Relaxed surfaces of TiSnCo2 (P4/mmm)

Miller indices refer to the conventional cell with roughly a = 3.0 Å, c = 6.1 Å. A slab's termination, or an adsorbate's site, needn't be the most stable one. Unless it was free, the lattice is the bulk crystal's, which may come from another functional.

A (001) slab (8 Co, 4 Sn and 4 Ti atoms, net moment 1.1 μB), relaxed in r2SCAN:
16
Lattice="4.4058 0 0 0 4.4058 0 0 0 26.531" pbc="T T F"
Sn 0 0 7.473
Co 2.203 0 8.978
Co 0 2.203 8.978
Ti 2.203 2.203 10.208
Ti 0 0 10.348
Co 2.203 0 11.693
Co 0 2.203 11.693
Sn 2.203 2.203 13.232
Sn 0 0 13.299
Co 2.203 0 14.838
Co 0 2.203 14.838
Ti 2.203 2.203 16.183
Ti 0 0 16.323
Co 2.203 0 17.553
Co 0 2.203 17.553
Sn 2.203 2.203 19.058
